Relaxed structures from a DFT study of the aqueous cleavage of the Si-O bond of Si(OSi(OH)3)2F-OSi(OH)3 (a cluster model of SiO2) by water (helped by H3PO4); 3 further explicit waters

They can include metastable forms and fragments. Learned potentials proposed many of the starting structures.

The reactants' complex (1 F, 20 H, 20 O, 1 P and 4 Si atoms, singlet), relaxed in B3LYP-D4 in a continuum of water:
46
pbc="F F F"
O 1.287 3.977 -1.814
Si 1.549 2.528 -1.125
O 3.067 2.475 -0.571
O 1.365 1.285 -2.195
O 0.467 2.325 0.092
Si -0.701 1.447 0.764
F -1.968 2.408 0.961
O -1.133 0.238 -0.212
Si -1.736 -0.167 -1.679
O -3.35 -0.237 -1.382
O -1.326 0.953 -2.795
O -1.109 -1.548 -2.224
O -0.298 0.918 2.222
Si 0.705 0.02 3.156
O 0.522 -1.554 2.728
O 2.243 0.501 2.989
O 0.169 0.259 4.671
O -0.349 -3.266 -0.343
O 4.193 -2.156 -0.243
P 2.849 -1.297 -0.12
O 1.882 -2.205 0.598
O 2.417 -1.092 -1.632
O 3.109 0.038 0.532
O -1.668 -2.606 1.768
O -1.449 3.629 -2.417
O -3.587 -0.98 1.318
H 0.354 4.108 -2.097
H 3.273 1.603 -0.137
H 0.481 1.159 -2.611
H -3.959 -0.589 -2.049
H -1.549 1.913 -2.68
H -0.849 -2.256 -1.574
H -0.911 -2.137 2.247
H 2.655 0.349 2.091
H 0.599 -0.198 5.409
H 0.552 -2.933 -0.061
H -0.251 -4.209 -0.548
H 4.929 -1.692 -0.678
H 1.087 -1.85 1.948
H 2.002 -0.209 -1.848
H -2.43 -1.936 1.568
H -1.248 -2.922 0.891
H -1.984 3.899 -1.652
H -1.82 4.123 -3.166
H -3.643 -0.723 0.37
H -4.439 -1.393 1.527

The products' complex (1 F, 20 H, 20 O, 1 P and 4 Si atoms, singlet), relaxed in B3LYP-D4 in a continuum of water:
46
pbc="F F F"
O -3.178 0.198 -0.868
Si -2.152 0.35 -2.104
O -2.971 0.829 -3.43
O -1.04 1.506 -1.782
O -1.386 -1.067 -2.396
Si -0.038 -1.928 -2.535
F -0.25 -2.953 -3.747
O 1.232 -1.009 -2.929
Si 2.403 0.034 -2.47
O 1.639 1.479 -2.317
O 3.596 0.026 -3.573
O 3.106 -0.415 -1.072
O 1.525 0.446 0.883
Si 1.118 2.009 1.126
O 1.268 2.496 2.666
O 2.185 2.791 0.157
O -0.436 2.301 0.677
O 0.21 -2.749 -1.161
O -2.026 -3.048 2.118
P -1.487 -1.543 2.135
O -0.216 -1.547 1.164
O -2.56 -0.628 1.573
O -0.988 -1.24 3.507
O -0.702 1.329 4.209
O -2.389 1.792 2.309
O 2.718 -3.2 -0.579
H -2.888 -0.172 0.01
H -3.713 0.294 -3.749
H -0.128 1.491 -2.163
H 1.965 2.113 -1.642
H 3.386 0.087 -4.517
H 2.621 -0.12 -0.255
H 0.625 2.126 3.322
H 2.232 3.76 0.176
H -0.718 2.027 -0.239
H -0.247 -2.033 0.294
H 1.157 -3.014 -0.922
H -2.564 -3.281 1.341
H 0.86 -0.275 1.029
H -2.544 0.803 2.033
H -0.744 0.343 4.06
H -0.834 1.482 5.157
H -1.857 1.724 3.175
H -1.695 2.107 1.64
H 2.853 -3.443 0.35
H 3.054 -2.281 -0.659

An intermediate (1 F, 20 H, 20 O, 1 P and 4 Si atoms, singlet), relaxed in B3LYP-D4 in a continuum of water:
46
pbc="F F F"
O 1.926 3.868 0.479
Si 0.437 3.425 -0.064
O -0.589 4.701 -0.048
O 0.479 2.938 -1.64
O 0.018 2.188 0.84
Si -1.067 0.944 1.226
F -1.574 1.681 2.584
O -2.084 1.119 -0.051
Si -2.374 0.747 -1.598
O -0.952 0.825 -2.439
O -3.459 1.862 -2.088
O -2.973 -0.742 -1.832
O 0.053 -0.251 1.242
Si 1.644 -0.546 1.044
O 2.523 -0.031 2.301
O 2.249 0.093 -0.331
O 1.789 -2.183 0.919
O 0.273 -3.725 2.49
O 0.331 -3.294 -3.647
P 0.267 -2.583 -2.241
O 0.753 -1.098 -2.405
O 1.377 -3.281 -1.397
O -1.119 -2.692 -1.717
O 2.878 2.572 2.735
O -1.897 -2.871 0.926
O -2.263 -0.501 1.881
H 2.327 4.698 0.179
H -0.691 5.213 0.768
H 0.61 3.601 -2.336
H -0.379 1.612 -2.234
H -3.82 1.805 -2.985
H -2.338 -1.502 -1.813
H 2.651 0.947 2.459
H 1.844 -0.209 -1.167
H 1.271 -2.754 1.55
H 0.21 -3.459 3.422
H 0.514 -4.665 2.507
H 1.191 -3.266 -4.105
H 0.039 -0.372 -2.485
H 1.571 -2.872 -0.486
H 3.816 2.783 2.856
H 2.6 3.078 1.937
H -1.567 -2.838 0
H -1.158 -3.239 1.458
H -2.127 -1.423 1.465
H -3.212 -0.305 1.838

An intermediate (1 F, 20 H, 20 O, 1 P and 4 Si atoms, singlet), relaxed in B3LYP-D4 in a continuum of water:
46
pbc="F F F"
O -0.156 3.556 -1.114
Si 0.667 3.514 0.318
O 2.28 3.362 0.109
O 0.382 4.951 1.041
O 0.105 2.235 1.106
Si -1.087 1.116 1.396
F -2.12 2.323 2.042
O -2.177 0.775 0.191
Si -2.503 0.857 -1.382
O -1.152 1.328 -2.219
O -3.718 1.938 -1.541
O -2.969 -0.562 -2.024
O 0.014 -0.199 0.792
Si 1.636 -0.301 0.694
O 1.984 -1.858 0.242
O 2.37 0.094 2.094
O 2.33 0.652 -0.443
O 0.695 -1.487 3.673
O 0.467 -2.209 -4.357
P 0.468 -1.852 -2.824
O 0.764 -0.323 -2.648
O 1.724 -2.571 -2.24
O -0.839 -2.278 -2.244
O 0.535 -3.503 1.861
O -1.231 -2.336 0.341
O -1.18 0.264 2.839
H 0.002 4.286 -1.732
H 2.545 2.443 -0.12
H 0.899 5.201 1.821
H -0.726 2.169 -1.905
H -4.074 2.114 -2.425
H -2.27 -1.243 -2.164
H 1.589 -2.583 0.789
H 1.98 -0.365 2.872
H 2.021 0.5 -1.357
H -0.062 -0.88 3.463
H 0.696 -1.597 4.635
H 1.259 -1.949 -4.862
H -0.026 0.318 -2.529
H 1.905 -2.341 -1.267
H 0.558 -2.929 2.67
H 0.684 -4.418 2.146
H -1.08 -2.479 -0.646
H -0.685 -2.999 0.866
H -0.76 -1.418 0.538
H -1.744 0.687 3.503

An intermediate (1 F, 20 H, 20 O, 1 P and 4 Si atoms, singlet), relaxed in B3LYP-D4 in a continuum of water:
46
pbc="F F F"
O -0.126 3.547 -1.09
Si 0.685 3.481 0.343
O 2.295 3.308 0.158
O 0.4 4.896 1.101
O 0.093 2.184 1.098
Si -1.187 1.206 1.416
F -2.156 2.426 2.039
O -2.209 0.826 0.191
Si -2.513 0.873 -1.395
O -1.148 1.331 -2.209
O -3.725 1.952 -1.574
O -2.966 -0.559 -2.007
O -0.019 -0.252 0.758
Si 1.639 -0.356 0.665
O 1.946 -1.911 0.229
O 2.312 0.069 2.075
O 2.286 0.611 -0.472
O 0.684 -1.418 3.699
O 0.508 -2.171 -4.432
P 0.44 -1.852 -2.891
O 0.762 -0.33 -2.668
O 1.661 -2.607 -2.275
O -0.895 -2.258 -2.378
O 0.691 -3.533 1.935
O -1.298 -2.381 0.358
O -1.248 0.297 2.804
H 0.035 4.285 -1.699
H 2.556 2.401 -0.113
H 0.903 5.123 1.898
H -0.715 2.168 -1.898
H -4.08 2.115 -2.46
H -2.259 -1.23 -2.178
H 1.569 -2.627 0.817
H 1.904 -0.378 2.856
H 1.984 0.448 -1.389
H -0.097 -0.851 3.484
H 0.716 -1.482 4.665
H 1.332 -1.925 -4.89
H -0.022 0.313 -2.545
H 1.829 -2.398 -1.3
H 0.666 -2.937 2.723
H 1.041 -4.384 2.239
H -1.161 -2.523 -0.605
H -0.749 -3.046 0.822
H -0.56 -1.132 0.593
H -1.803 0.682 3.5
